Relaxed surfaces of TiSi6B4H16F24 (C2)

Miller indices refer to the conventional cell with roughly a = 42.5 Å, b = 5.4 Å, c = 5.4 Å, beta = 95.2°. A slab's termination, or an adsorbate's site, needn't be the most stable one. Unless it was free, the lattice is the bulk crystal's, which may come from another functional.

A (100) slab (4 B, 24 F, 16 H, 6 Si and 1 Ti atoms), relaxed in r2SCAN+rVV10 with the first 20 atoms held:
51
Lattice="5.4347 0 0 0 5.374 0 0 0 34.4302" pbc="T T F"
F 5.344 0.344 13.293
F 3.363 4.114 13.34
Si 4.664 4.555 14.084
F 0.218 3.353 14.216
F 3.18 2.368 15.532
F 4.267 5.075 15.509
F 1.526 0.449 15.623
Si 2.165 1.612 16.451
F 1.053 2.604 16.924
F 2.903 1.025 17.698
F 3.752 3.684 17.965
F 0.219 0.001 18.129
Si 4.756 4.382 18.936
F 0.226 3.303 19.619
F 3.971 5.166 20.036
F 2.922 2.479 20.338
F 1.233 0.616 20.755
Si 2.137 1.695 21.437
F 1.239 2.688 22.245
F 3.142 0.997 22.409
H 5.404 1.632 7.354
H 3.897 3.331 7.929
H 1.804 1.103 8.041
H 1.965 3.932 8.059
H 0.351 5.161 8.104
B 0.575 1.003 8.158
B 3.114 4.003 8.512
H 3.381 5.214 8.518
H 0.337 1.311 9.334
H 0.517 3.583 9.516
Ti 1.689 5.204 9.591
H 3 3.714 9.713
H 2.886 1.437 9.813
H 5.409 5.097 10.633
B 0.356 3.92 10.696
B 2.7 1.116 10.996
H 3.046 5.302 11.047
H 1.469 1.089 11.131
H 1.496 3.981 11.174
H 5.06 3.203 11.299
H 3.251 1.807 11.789
F 3.992 3.695 22.711
F 0.383 5.339 23.387
Si 4.746 4.335 23.919
F 0.01 3.215 24.755
F 3.737 5.087 24.842
F 2.71 2.41 24.99
F 1.14 0.707 26.073
Si 2.176 1.842 26.348
F 3.371 1.282 27.178
F 1.503 2.991 27.159

A (100) slab (4 B, 24 F, 16 H, 6 Si and 1 Ti atoms), relaxed in r2SCAN+rVV10:
51
Lattice="5.4347 0 0 0 5.374 0 0 0 35.6142" pbc="T T F"
F 4.661 5.121 7.316
F 2.996 3.262 7.793
Si 3.926 4.333 8.441
F 4.978 3.619 9.349
F 3.059 5.32 9.287
F 0.397 0.969 9.711
F 2.221 2.555 10.534
Si 1.101 1.558 10.973
F 1.726 0.401 11.816
F 0.06 2.309 11.864
F 4.427 5.019 11.857
F 3.079 3.356 13.254
Si 4.077 4.553 13.312
F 5.401 4.135 14.024
F 3.434 0.373 14.083
H 0.068 1.823 15.561
H 3.834 3.361 16.163
H 1.932 4.066 16.24
H 1.866 1.187 16.259
H 0.338 5.332 16.322
B 0.631 1.161 16.37
B 3.064 4.06 16.739
H 3.4 5.252 16.789
H 0.409 1.484 17.547
H 0.443 3.738 17.692
Ti 1.67 5.308 17.807
H 2.898 3.738 17.922
H 2.932 1.484 18.067
H 5.376 5.252 18.825
B 0.277 4.06 18.876
B 2.71 1.161 19.244
H 3.003 5.332 19.292
H 1.475 1.187 19.355
H 1.409 4.066 19.374
H 4.942 3.361 19.451
H 3.273 1.823 20.053
F 5.341 0.373 21.531
F 3.375 4.135 21.59
Si 4.699 4.553 22.302
F 0.262 3.356 22.361
F 1.615 0.401 23.798
F 3.281 2.309 23.75
F 4.348 5.019 23.757
Si 2.24 1.558 24.642
F 1.12 2.555 25.08
F 2.944 0.969 25.904
F 3.798 3.619 26.265
F 0.282 5.32 26.327
Si 4.85 4.333 27.173
F 0.345 3.262 27.822
F 4.115 5.121 28.298

A (100) slab (8 B, 48 F, 32 H, 12 Si and 2 Ti atoms), relaxed in r2SCAN+rVV10 with the first 56 atoms held:
102
Lattice="5.4347 0 0 0 5.374 0 0 0 55.6459" pbc="T T F"
Si 2.165 1.612 16.451
F 1.053 2.604 16.924
F 2.903 1.025 17.698
F 3.752 3.684 17.965
F 0.219 0.001 18.129
Si 4.756 4.382 18.936
F 0.226 3.303 19.619
F 3.971 5.166 20.036
F 2.922 2.479 20.338
F 1.233 0.616 20.755
Si 2.137 1.695 21.437
F 1.239 2.688 22.245
F 3.142 0.997 22.409
F 3.99 3.712 22.676
F 0.406 5.291 23.449
Si 4.728 4.299 23.923
F 5.367 3.136 24.751
F 3.714 5.055 24.842
F 2.626 2.388 24.865
F 1.241 0.666 26.157
Si 2.23 1.868 26.29
F 3.53 1.427 27.034
F 1.55 3.031 27.08
H 3.601 4.46 28.566
H 1.936 0.625 29.13
H 0.035 1.328 29.225
H 5.405 3.822 29.244
H 3.876 2.596 29.325
B 4.171 3.798 29.368
B 1.172 1.323 29.714
H 1.508 2.515 29.762
H 3.962 4.122 30.547
H 3.994 0.999 30.69
Ti 5.223 2.571 30.795
H 1.017 0.999 30.899
H 1.05 4.122 31.042
H 3.504 2.515 31.827
B 3.839 1.323 31.876
B 0.84 3.798 32.221
H 1.136 2.596 32.265
H 5.041 3.822 32.345
H 4.976 1.328 32.364
H 3.076 0.625 32.459
H 1.411 4.46 33.024
F 3.462 3.031 34.509
F 1.481 1.427 34.555
Si 2.782 1.868 35.299
F 3.771 0.666 35.432
F 2.385 2.388 36.724
F 1.297 5.055 36.748
F 5.079 3.136 36.839
Si 0.283 4.299 37.667
F 4.606 5.291 38.14
F 1.021 3.712 38.913
F 1.87 0.997 39.18
F 3.772 2.688 39.344
H 5.395 1.684 7.366
H 3.894 3.387 7.937
H 1.797 1.16 8.053
H 1.961 3.984 8.07
H 0.347 5.213 8.114
B 0.568 1.056 8.169
B 3.11 4.058 8.522
H 3.375 5.269 8.526
H 0.33 1.362 9.346
H 0.513 3.637 9.526
Ti 1.685 5.258 9.601
H 2.998 3.771 9.723
H 2.88 1.491 9.822
H 5.406 5.148 10.646
B 0.354 3.972 10.707
B 2.696 1.17 11.006
H 1.464 1.142 11.141
H 3.043 5.356 11.058
H 1.495 4.033 11.183
H 5.06 3.253 11.309
H 3.246 1.862 11.798
F 5.331 0.385 13.305
F 3.365 4.145 13.344
Si 4.663 4.588 14.09
F 0.224 3.393 14.217
F 3.177 2.368 15.532
F 4.263 5.095 15.517
F 1.524 0.451 15.624
Si 2.88 1.689 40.149
F 3.79 0.608 40.817
F 2.1 2.464 41.258
F 1.082 5.159 41.6
F 4.799 3.307 41.905
Si 0.241 4.365 42.648
F 4.754 5.351 43.433
F 1.19 3.642 43.654
F 2.067 0.965 43.98
F 3.896 2.65 44.53
Si 2.866 1.644 45.137
F 3.619 0.555 45.965
F 1.887 2.405 46.085
F 0.877 5.093 46.307
F 4.674 3.352 47.217
Si 0.264 4.466 47.603
F 4.984 0.204 48.429
F 1.406 3.856 48.472
